Relaxed structures from a DFT study of AlH2Cp adsorbed on Al-terminated RuAl(100)

They can include metastable forms and reference structures, such as a clean host or a free molecule. Learned potentials proposed many of the starting structures, and made any amorphous part.

A slab (Al49C5H7Ru36), relaxed in rev-vdW-DF2 with the first 48 atoms held:
97
Lattice="10.7907 0 0 -4.1503 9.9606 0 0 0 27.5" pbc="T T F"
Al 0 0 6
Al 4.15 0.83 6
Al 8.3 1.66 6
Al 1.66 2.49 6
Al 5.81 3.32 6
Al -0.83 4.15 6
Al 3.32 4.98 6
Al 7.471 5.81 6
Al 0.83 6.64 6
Al 4.98 7.471 6
Al -1.66 8.3 6
Al 2.49 9.131 6
Ru 2.075 0.415 7.496
Ru 6.225 1.245 7.496
Ru -0.415 2.075 7.496
Ru 3.735 2.905 7.496
Ru 7.886 3.735 7.496
Ru 1.245 4.565 7.496
Ru 5.395 5.395 7.496
Ru -1.245 6.225 7.496
Ru 2.905 7.056 7.496
Ru 7.055 7.886 7.496
Ru 0.415 8.716 7.496
Ru 4.565 9.546 7.496
Al 0 0 8.993
Al 4.15 0.83 8.993
Al 8.3 1.66 8.993
Al 1.66 2.49 8.993
Al 5.81 3.32 8.993
Al -0.83 4.15 8.993
Al 3.32 4.98 8.993
Al 7.471 5.81 8.993
Al 0.83 6.64 8.993
Al 4.98 7.471 8.993
Al -1.66 8.3 8.993
Al 2.49 9.131 8.993
Ru 2.075 0.415 10.489
Ru 6.225 1.245 10.489
Ru -0.415 2.075 10.489
Ru 3.735 2.905 10.489
Ru 7.886 3.735 10.489
Ru 1.245 4.565 10.489
Ru 5.395 5.395 10.489
Ru -1.245 6.225 10.489
Ru 2.905 7.056 10.489
Ru 7.055 7.886 10.489
Ru 0.415 8.716 10.489
Ru 4.565 9.546 10.489
Al 3.317 4.984 11.949
Al 4.975 7.472 11.949
Al 0.012 0.004 11.958
Al 4.16 0.799 12.009
Al 8.289 1.659 11.963
Al 1.661 2.477 11.958
Al 5.815 3.31 11.962
Al -0.833 4.161 11.963
Al 7.481 5.81 11.962
Al 0.813 6.667 11.995
Al -1.627 8.303 12.009
Al 2.459 9.136 11.995
Ru 2.096 0.401 13.525
Ru 6.213 1.234 13.546
Ru -0.422 2.079 13.507
Ru 3.733 2.921 13.493
Ru 7.888 3.734 13.506
Ru 1.243 4.552 13.502
Ru 5.396 5.395 13.504
Ru -1.239 6.24 13.546
Ru 2.896 7.062 13.486
Ru 7.039 7.881 13.493
Ru 4.577 9.552 13.502
Ru 0.413 8.717 13.929
Al 3.323 4.991 14.749
Al 4.971 7.463 14.749
Al 0.014 0.012 14.766
Al 8.294 1.663 14.784
Al 1.655 2.473 14.766
Al 5.816 3.325 14.778
Al -0.835 4.154 14.784
Al 7.468 5.803 14.778
Al 4.114 1.016 14.928
Al 0.875 6.52 14.861
Al -1.846 8.262 14.927
Al 2.618 9.135 14.86
Al 0.122 8.909 16.429
H 4.06 0.664 16.68
H -1.545 8.448 16.678
H 2.675 5.578 17.528
H 4.171 7.822 17.539
C 2.308 6.587 17.721
C 3.099 7.772 17.727
C 0.995 6.922 18.038
C 2.283 8.853 18.049
H 0.16 6.234 18.168
C 0.93 8.36 18.236
H 2.597 9.887 18.187
H 0.216 8.832 18.917

A slab (Al49C5H7Ru36), relaxed in rev-vdW-DF2 with the first 48 atoms held:
97
Lattice="10.7907 0 0 -4.1503 9.9606 0 0 0 27.5" pbc="T T F"
Al 0 0 6
Al 4.15 0.83 6
Al 8.3 1.66 6
Al 1.66 2.49 6
Al 5.81 3.32 6
Al -0.83 4.15 6
Al 3.32 4.98 6
Al 7.471 5.81 6
Al 0.83 6.64 6
Al 4.98 7.471 6
Al -1.66 8.3 6
Al 2.49 9.131 6
Ru 2.075 0.415 7.496
Ru 6.225 1.245 7.496
Ru -0.415 2.075 7.496
Ru 3.735 2.905 7.496
Ru 7.886 3.735 7.496
Ru 1.245 4.565 7.496
Ru 5.395 5.395 7.496
Ru -1.245 6.225 7.496
Ru 2.905 7.056 7.496
Ru 7.055 7.886 7.496
Ru 0.415 8.716 7.496
Ru 4.565 9.546 7.496
Al 0 0 8.993
Al 4.15 0.83 8.993
Al 8.3 1.66 8.993
Al 1.66 2.49 8.993
Al 5.81 3.32 8.993
Al -0.83 4.15 8.993
Al 3.32 4.98 8.993
Al 7.471 5.81 8.993
Al 0.83 6.64 8.993
Al 4.98 7.471 8.993
Al -1.66 8.3 8.993
Al 2.49 9.131 8.993
Ru 2.075 0.415 10.489
Ru 6.225 1.245 10.489
Ru -0.415 2.075 10.489
Ru 3.735 2.905 10.489
Ru 7.886 3.735 10.489
Ru 1.245 4.565 10.489
Ru 5.395 5.395 10.489
Ru -1.245 6.225 10.489
Ru 2.905 7.056 10.489
Ru 7.055 7.886 10.489
Ru 0.415 8.716 10.489
Ru 4.565 9.546 10.489
Al 4.163 0.833 11.961
Al 8.299 1.628 11.995
Al 1.663 2.487 11.951
Al 5.813 3.305 11.96
Al -0.834 4.151 11.951
Al 3.321 4.99 11.959
Al 7.468 5.823 11.961
Al 0.838 6.645 11.959
Al 4.975 7.5 12.01
Al -1.675 8.297 11.96
Al 2.52 9.137 12.01
Al 6.612 9.947 11.996
Ru 2.085 0.418 13.5
Ru 6.24 1.231 13.542
Ru -0.418 2.07 13.49
Ru 3.736 2.907 13.512
Ru 7.885 3.745 13.5
Ru 1.244 4.564 13.488
Ru 5.399 5.374 13.497
Ru -1.243 6.226 13.512
Ru 2.917 7.074 13.528
Ru 7.037 7.893 13.543
Ru 0.395 8.711 13.498
Ru 4.563 9.542 13.927
Al 4.149 0.836 14.777
Al 1.654 2.499 14.755
Al 5.811 3.31 14.778
Al -0.819 4.147 14.755
Al 3.307 4.989 14.768
Al 7.477 5.812 14.777
Al 0.843 6.632 14.768
Al -1.67 8.297 14.778
Al 0.118 0.048 14.861
Al 8.3 1.787 14.859
Al 5.016 7.283 14.927
Al 2.304 9.092 14.928
Al 4.372 9.253 16.429
H 4.834 7.586 16.677
H 2.656 9.041 16.679
H 1.062 1.837 17.533
H -1.18 3.335 17.547
C 0.054 1.471 17.726
C 9.66 2.263 17.735
C 10.508 0.157 18.041
C 8.578 1.447 18.056
C 9.07 0.093 18.24
H 7.544 1.762 18.195
H -3.746 9.282 18.169
H 4.447 9.338 18.919

A slab (Al49C5H7Ru36), relaxed in rev-vdW-DF2 with the first 48 atoms held:
97
Lattice="10.7907 0 0 -4.1503 9.9606 0 0 0 27.5" pbc="T T F"
Al 0 0 6
Al 4.15 0.83 6
Al 8.3 1.66 6
Al 1.66 2.49 6
Al 5.81 3.32 6
Al -0.83 4.15 6
Al 3.32 4.98 6
Al 7.471 5.81 6
Al 0.83 6.64 6
Al 4.98 7.471 6
Al -1.66 8.3 6
Al 2.49 9.131 6
Ru 2.075 0.415 7.496
Ru 6.225 1.245 7.496
Ru -0.415 2.075 7.496
Ru 3.735 2.905 7.496
Ru 7.886 3.735 7.496
Ru 1.245 4.565 7.496
Ru 5.395 5.395 7.496
Ru -1.245 6.225 7.496
Ru 2.905 7.056 7.496
Ru 7.055 7.886 7.496
Ru 0.415 8.716 7.496
Ru 4.565 9.546 7.496
Al 0 0 8.993
Al 4.15 0.83 8.993
Al 8.3 1.66 8.993
Al 1.66 2.49 8.993
Al 5.81 3.32 8.993
Al -0.83 4.15 8.993
Al 3.32 4.98 8.993
Al 7.471 5.81 8.993
Al 0.83 6.64 8.993
Al 4.98 7.471 8.993
Al -1.66 8.3 8.993
Al 2.49 9.131 8.993
Ru 2.075 0.415 10.489
Ru 6.225 1.245 10.489
Ru -0.415 2.075 10.489
Ru 3.735 2.905 10.489
Ru 7.886 3.735 10.489
Ru 1.245 4.565 10.489
Ru 5.395 5.395 10.489
Ru -1.245 6.225 10.489
Ru 2.905 7.056 10.489
Ru 7.055 7.886 10.489
Ru 0.415 8.716 10.489
Ru 4.565 9.546 10.489
Al 0.015 0.003 11.96
Al 4.155 0.8 12.01
Al 8.292 1.655 11.959
Al 1.662 2.477 11.961
Al 5.809 3.311 11.959
Al -0.826 4.149 11.951
Al 3.317 4.995 11.96
Al 7.468 5.813 11.952
Al 0.832 6.672 11.996
Al 4.968 7.467 11.961
Al -1.631 8.314 11.995
Al 2.461 9.124 12.01
Ru 2.094 0.407 13.543
Ru 6.213 1.227 13.528
Ru -0.416 2.074 13.512
Ru 3.732 2.926 13.498
Ru 7.886 3.736 13.488
Ru 1.245 4.555 13.5
Ru 5.395 5.394 13.512
Ru -1.242 6.23 13.49
Ru 2.891 7.069 13.543
Ru 7.046 7.882 13.5
Ru 4.586 9.55 13.497
Ru 0.418 8.719 13.928
Al 0.01 0.004 14.778
Al 8.288 1.669 14.768
Al 1.654 2.488 14.777
Al 5.823 3.311 14.768
Al -0.841 4.153 14.755
Al 3.32 4.991 14.778
Al 7.477 5.801 14.755
Al 4.981 7.464 14.777
Al 4.115 1.017 14.928
Al 0.831 6.513 14.861
Al -1.778 8.252 14.86
Al 2.677 9.17 14.927
Al 0.611 9.007 16.43
H 4.298 0.713 16.679
H 2.327 9.221 16.678
H -0.467 4.959 17.536
H 8.081 6.457 17.548
C -0.515 6.03 17.729
C -1.7 6.822 17.736
C 0.57 6.844 18.044
C -1.361 8.134 18.055
H 1.605 6.529 18.173
C 0.079 8.197 18.241
H -2.047 8.969 18.193
H 0.558 8.909 18.921

A slab (Al49C5H7Ru36), relaxed in rev-vdW-DF2 with the first 48 atoms held:
97
Lattice="10.7907 0 0 -4.1503 9.9606 0 0 0 27.5" pbc="T T F"
Al 0 0 6
Al 4.15 0.83 6
Al 8.3 1.66 6
Al 1.66 2.49 6
Al 5.81 3.32 6
Al -0.83 4.15 6
Al 3.32 4.98 6
Al 7.471 5.81 6
Al 0.83 6.64 6
Al 4.98 7.471 6
Al -1.66 8.3 6
Al 2.49 9.131 6
Ru 2.075 0.415 7.496
Ru 6.225 1.245 7.496
Ru -0.415 2.075 7.496
Ru 3.735 2.905 7.496
Ru 7.886 3.735 7.496
Ru 1.245 4.565 7.496
Ru 5.395 5.395 7.496
Ru -1.245 6.225 7.496
Ru 2.905 7.056 7.496
Ru 7.055 7.886 7.496
Ru 0.415 8.716 7.496
Ru 4.565 9.546 7.496
Al 0 0 8.993
Al 4.15 0.83 8.993
Al 8.3 1.66 8.993
Al 1.66 2.49 8.993
Al 5.81 3.32 8.993
Al -0.83 4.15 8.993
Al 3.32 4.98 8.993
Al 7.471 5.81 8.993
Al 0.83 6.64 8.993
Al 4.98 7.471 8.993
Al -1.66 8.3 8.993
Al 2.49 9.131 8.993
Ru 2.075 0.415 10.489
Ru 6.225 1.245 10.489
Ru -0.415 2.075 10.489
Ru 3.735 2.905 10.489
Ru 7.886 3.735 10.489
Ru 1.245 4.565 10.489
Ru 5.395 5.395 10.489
Ru -1.245 6.225 10.489
Ru 2.905 7.056 10.489
Ru 7.055 7.886 10.489
Ru 0.415 8.716 10.489
Ru 4.565 9.546 10.489
Al 4.154 0.829 11.952
Al 8.297 1.675 11.96
Al 1.657 2.493 11.951
Al 5.812 3.352 11.995
Al -0.843 4.147 11.961
Al 3.349 4.994 11.996
Al 7.441 5.804 12.01
Al 0.845 6.644 11.96
Al 4.985 7.441 12.01
Al -1.669 8.296 11.959
Al 2.492 9.118 11.961
Al 6.639 9.951 11.959
Ru 2.076 0.416 13.488
Ru 6.226 1.235 13.5
Ru -0.416 2.074 13.512
Ru 3.738 2.91 13.49
Ru 7.871 3.75 13.542
Ru 1.236 4.562 13.5
Ru -1.225 6.23 13.497
Ru 2.924 7.048 13.543
Ru 7.043 7.867 13.528
Ru 0.413 8.715 13.512
Ru 4.561 9.567 13.498
Ru 5.397 5.4 13.928
Al 4.139 0.833 14.755
Al 8.3 1.671 14.778
Al 1.666 2.481 14.755
Al -0.829 4.144 14.777
Al 0.839 6.644 14.778
Al -1.673 8.309 14.768
Al 2.484 9.129 14.777
Al -4.137 9.952 14.768
Al 5.811 3.193 14.858
Al 3.202 4.932 14.862
Al 7.657 5.849 14.927
Al 4.945 7.658 14.927
Al 5.59 5.688 16.43
H 7.306 5.899 16.679
H 5.13 7.356 16.677
H 4.434 1.659 17.55
H 2.224 3.205 17.53
C 4.408 2.733 17.738
C 3.24 3.549 17.725
C 3.604 4.857 18.04
C 5.506 3.525 18.059
H 6.532 3.189 18.2
C 5.042 4.89 18.242
H 2.934 5.706 18.166
H 5.529 5.597 18.92

A slab (Al49C5H7Ru36), relaxed in rev-vdW-DF2 with the first 48 atoms held:
97
Lattice="10.7907 0 0 -4.1503 9.9606 0 0 0 27.5" pbc="T T F"
Al 0 0 6
Al 4.15 0.83 6
Al 8.3 1.66 6
Al 1.66 2.49 6
Al 5.81 3.32 6
Al -0.83 4.15 6
Al 3.32 4.98 6
Al 7.471 5.81 6
Al 0.83 6.64 6
Al 4.98 7.471 6
Al -1.66 8.3 6
Al 2.49 9.131 6
Ru 2.075 0.415 7.496
Ru 6.225 1.245 7.496
Ru -0.415 2.075 7.496
Ru 3.735 2.905 7.496
Ru 7.886 3.735 7.496
Ru 1.245 4.565 7.496
Ru 5.395 5.395 7.496
Ru -1.245 6.225 7.496
Ru 2.905 7.056 7.496
Ru 7.055 7.886 7.496
Ru 0.415 8.716 7.496
Ru 4.565 9.546 7.496
Al 0 0 8.993
Al 4.15 0.83 8.993
Al 8.3 1.66 8.993
Al 1.66 2.49 8.993
Al 5.81 3.32 8.993
Al -0.83 4.15 8.993
Al 3.32 4.98 8.993
Al 7.471 5.81 8.993
Al 0.83 6.64 8.993
Al 4.98 7.471 8.993
Al -1.66 8.3 8.993
Al 2.49 9.131 8.993
Ru 2.075 0.415 10.489
Ru 6.225 1.245 10.489
Ru -0.415 2.075 10.489
Ru 3.735 2.905 10.489
Ru 7.886 3.735 10.489
Ru 1.245 4.565 10.489
Ru 5.395 5.395 10.489
Ru -1.245 6.225 10.489
Ru 2.905 7.056 10.489
Ru 7.055 7.886 10.489
Ru 0.415 8.716 10.489
Ru 4.565 9.546 10.489
Al 0 0.008 11.961
Al 4.154 0.829 11.957
Al 8.295 1.69 11.994
Al 1.647 2.487 11.957
Al 5.841 3.327 11.988
Al -0.858 4.148 12.005
Al 3.328 4.984 11.958
Al 7.48 5.783 12.004
Al 0.821 6.635 11.963
Al 4.981 7.468 11.959
Al -1.662 8.291 11.963
Al 2.493 9.132 11.957
Ru 2.083 0.414 13.52
Ru 6.233 1.245 13.516
Ru -0.423 2.087 13.516
Ru 3.716 2.899 13.489
Ru 1.262 4.567 13.512
Ru 5.41 5.401 13.518
Ru -1.257 6.207 13.533
Ru 2.903 7.053 13.513
Ru 7.052 7.899 13.507
Ru 0.415 8.717 13.494
Ru 4.564 9.54 13.511
Ru 7.89 3.742 13.866
Al 0.004 0.015 14.769
Al 4.163 0.826 14.781
Al 1.647 2.48 14.779
Al 5.695 3.297 14.796
Al 3.336 4.984 14.774
Al 0.815 6.647 14.773
Al 4.973 7.471 14.78
Al -1.648 8.289 14.773
Al 2.479 9.122 14.772
Al 8.338 1.558 14.862
Al -0.669 4.172 14.923
Al 7.438 5.972 14.928
Al 8.053 3.965 16.434
H -1.039 4.167 16.667
H 7.584 5.632 16.68
H 7.443 0.894 17.118
C 7.989 1.677 17.648
H 9.95 0.748 18.095
C 7.385 2.927 18.111
H 6.302 3.088 18.152
C 9.237 1.554 18.266
C 9.43 2.658 19.136
C 8.309 3.477 19.077
H 8.161 4.412 19.615
H -0.461 2.855 19.716
